Relaxed structures: CsMgP

In CsMgP, a fraction x of the Cs atoms was replaced by Rb. Every composition used one cell of 12 atoms with 4 of these sites, and the atoms and the lattice relaxed.

Cs3RbMg4P4 (I4mm), relaxed in PBEsol (VASP):
{"group": "I4mm", "cell": {"a": 6.34, "c": 16.597}, "sites": [["Cs", "2a", 0, 0, 0.4294], ["Cs", "4b", 0, 0.5, 0.0715], ["Mg", "8c", 0.2494, 0.2494, 0.2508], ["P", "2a", 0, 0, 0.1665], ["P", "2a", 0, 0, 0.6682], ["P", "4b", 0, 0.5, 0.3347], ["Rb", "2a", 0, 0, 0.9203]]}

Cs3RbMg4P4 (I4mm), relaxed in r2SCAN (VASP):
{"group": "I4mm", "cell": {"a": 6.375, "c": 16.948}, "sites": [["Cs", "2a", 0, 0, 0.4295], ["Cs", "4b", 0, 0.5, 0.0714], ["Mg", "8c", 0.2495, 0.2495, 0.2509], ["P", "2a", 0, 0, 0.1697], ["P", "2a", 0, 0, 0.6713], ["P", "4b", 0, 0.5, 0.3321], ["Rb", "2a", 0, 0, 0.9189]]}

CsRbMg2P2 (P4mm), relaxed in HSE06 (VASP):
{"group": "P4mm", "cell": {"a": 4.497, "c": 8.382}, "sites": [["Cs", "1b", 0.5, 0.5, 0.3568], ["Mg", "2c", 0, 0.5, 0.9966], ["P", "1a", 0, 0, 0.1601], ["P", "1b", 0.5, 0.5, 0.8305], ["Rb", "1a", 0, 0, 0.6593]]}

CsRbMg2P2 (P4mm), relaxed in PBEsol (VASP):
{"group": "P4mm", "cell": {"a": 4.477, "c": 8.175}, "sites": [["Cs", "1b", 0.5, 0.5, 0.3604], ["Mg", "2c", 0, 0.5, 0.9971], ["P", "1a", 0, 0, 0.1667], ["P", "1b", 0.5, 0.5, 0.826], ["Rb", "1a", 0, 0, 0.6527]]}

CsRb3Mg4P4 (I4mm), relaxed in PBEsol (VASP):
{"group": "I4mm", "cell": {"a": 6.327, "c": 16.036}, "sites": [["Cs", "2a", 0, 0, 0.0669], ["Mg", "8c", 0.2495, 0.2495, 0.2506], ["P", "2a", 0, 0, 0.3391], ["P", "2a", 0, 0, 0.8363], ["P", "4b", 0, 0.5, 0.1638], ["Rb", "2a", 0, 0, 0.5748], ["Rb", "4b", 0, 0.5, 0.4263]]}

CsRb3Mg4P4 (I4mm), relaxed in r2SCAN (VASP):
{"group": "I4mm", "cell": {"a": 6.36, "c": 16.252}, "sites": [["Cs", "2a", 0, 0, 0.0654], ["Mg", "8c", 0.2495, 0.2495, 0.2508], ["P", "2a", 0, 0, 0.3371], ["P", "2a", 0, 0, 0.8341], ["P", "4b", 0, 0.5, 0.1664], ["Rb", "2a", 0, 0, 0.5748], ["Rb", "4b", 0, 0.5, 0.4265]]}

RbMgP (P4/nmm), relaxed in HSE06 (VASP):
{"group": "P4/nmm", "origin": 2, "cell": {"a": 4.489, "c": 7.982}, "sites": [["Mg", "2a", 0.25, 0.75, 0], ["P", "2c", 0.25, 0.25, 0.8264], ["Rb", "2c", 0.25, 0.25, 0.3552]]}

RbMgP (P4/nmm), relaxed in PBEsol (VASP):
{"group": "P4/nmm", "origin": 2, "cell": {"a": 4.468, "c": 7.87}, "sites": [["Mg", "2a", 0.25, 0.75, 0], ["P", "2c", 0.25, 0.25, 0.8224], ["Rb", "2c", 0.25, 0.25, 0.3572]]}
